Relaxed structures: Zn0.5Cd0.5Se/Zn0.25Cd0.3125Mg0.4375S0.5Se0.5 on InP(001)

Each layer is strained to the substrate's lattice, and an alloy is one quasirandom cell.

Bulk Zn0.25Cd0.3125Mg0.4375S0.5Se0.5, strained in its (001) plane (5 Cd, 7 Mg, 8 S, 8 Se and 4 Zn atoms), relaxed in r2SCAN+rVV10:
32
Lattice="8.3226 0 0 0 8.3226 0 0 0 11.2439" pbc="T T T"
Mg 0 4.062 0.638
Cd 8.272 0.082 0.7
Mg 4.163 4.121 0.714
Zn 4.239 0.039 0.783
S 6.151 0.089 2.131
Se 6.259 4.078 2.132
Se 2.179 0.122 2.16
Se 2.068 4.023 2.158
Cd 6.235 6.3 3.534
Mg 6.2 2.021 3.628
Cd 2.073 6.233 3.597
Zn 2.117 2.077 3.672
S 0.045 2.109 4.837
S 4.113 2.072 4.997
S 8.295 6.209 5.009
Se 4.177 6.26 5.171
Cd 0.011 0.045 6.324
Zn 4.213 4.047 6.332
Mg 8.264 4.119 6.259
Zn 4.15 0.127 6.373
Se 2.13 4.083 7.628
S 6.189 4.115 7.628
S 6.136 0.049 7.659
S 2.185 0.092 7.655
Mg 6.174 6.247 8.92
Mg 6.255 2.081 9.029
Mg 2.067 2.02 9.134
Cd 2.146 6.302 9.061
S 8.297 2.115 10.392
Se 4.194 2.002 10.545
Se 8.236 6.21 10.464
Se 4.252 6.319 10.639

A superlattice of the two layers (20 Cd, 10 Mg, 12 S, 36 Se and 18 Zn atoms), relaxed in r2SCAN:
96
Lattice="8.3226 0 0 0 8.3226 0 0 0 34.4805" pbc="T T T"
Zn 0.041 0.038 0.746
Cd 0.038 4.09 0.734
Cd 4.117 4.026 0.844
Cd 4.103 0.098 0.867
Se 6.378 0.134 2.205
Se 1.927 0.014 2.34
Se 6.27 4.032 2.337
Se 2.047 4.144 2.451
Zn 2.037 2.045 3.749
Zn 6.308 2.041 3.739
Zn 2.04 6.274 3.716
Cd 6.291 6.288 3.708
Se 4.171 1.962 5.005
Se 4.049 6.35 5.113
Se 0.009 2.078 5.153
Se 0.122 6.238 5.243
Zn 0.037 0.028 6.528
Zn 4.128 0.033 6.517
Zn 0.038 4.128 6.539
Cd 4.124 4.119 6.538
Se 6.246 0.003 7.8
Se 2.081 0.122 7.92
Se 6.364 4.164 7.936
Se 1.959 4.052 8.057
Zn 2.047 2.043 9.457
Cd 6.315 2.034 9.486
Cd 2.035 6.296 9.456
Cd 6.315 6.296 9.476
Se 4.055 2.074 10.852
Se 0.146 1.956 11.026
Se 4.169 6.246 10.982
Se 0.02 6.357 11.161
Cd 4.12 0.041 12.529
Cd 4.107 4.118 12.507
Zn 0.063 0.034 12.57
Cd 0.069 4.117 12.564
Se 6.349 0.119 13.947
Se 1.998 0.002 14.101
Se 6.224 4.06 14.059
Se 2.119 4.183 14.229
Zn 6.238 2.053 15.441
Zn 2.096 2.049 15.489
Zn 2.098 6.3 15.532
Cd 6.243 6.288 15.477
Se 4.181 1.993 16.83
Se 8.314 2.128 16.775
Se 0.109 6.218 16.955
Se 4.071 6.356 17
Mg 4.139 4.124 18.276
Zn 4.189 0.075 18.389
Cd 8.3 0.079 18.415
Mg 0.031 4.108 18.37
S 6.112 0.086 19.743
Se 6.217 4.086 19.736
Se 2.116 4.021 19.83
Se 2.2 0.148 19.856
Mg 6.185 2.02 21.24
Cd 6.201 6.302 21.162
Cd 2.087 6.237 21.253
Zn 2.124 2.097 21.356
S 0.02 2.112 22.474
S 8.277 6.212 22.629
S 4.13 2.07 22.656
Se 4.179 6.261 22.836
Mg 8.248 4.125 23.886
Cd 8.318 0.043 23.967
Zn 4.151 0.128 24.038
Zn 4.215 4.044 23.984
S 6.13 0.047 25.324
S 2.175 0.085 25.304
Se 2.115 4.072 25.255
S 6.189 4.117 25.271
Mg 6.151 6.237 26.564
Mg 6.237 2.09 26.67
Cd 2.147 6.282 26.702
Mg 2.072 2.018 26.771
S 8.289 2.122 27.996
Se 8.221 6.195 28.073
Se 4.189 2.037 28.204
Se 4.247 6.293 28.293
Cd 8.239 0.08 29.524
Mg 8.305 4.058 29.481
Zn 4.24 0.04 29.643
Mg 4.167 4.129 29.68
Se 2.146 0.11 30.963
S 6.156 0.084 30.995
Se 2.007 4.025 31.04
Se 6.306 4.06 31.054
Cd 1.992 6.259 32.442
Cd 6.321 6.307 32.42
Zn 2.058 2.034 32.496
Mg 6.246 1.981 32.533
S 4.074 2.057 33.725
S 0.079 1.929 33.804
Se 4.163 6.229 33.91
S 8.315 6.36 33.997
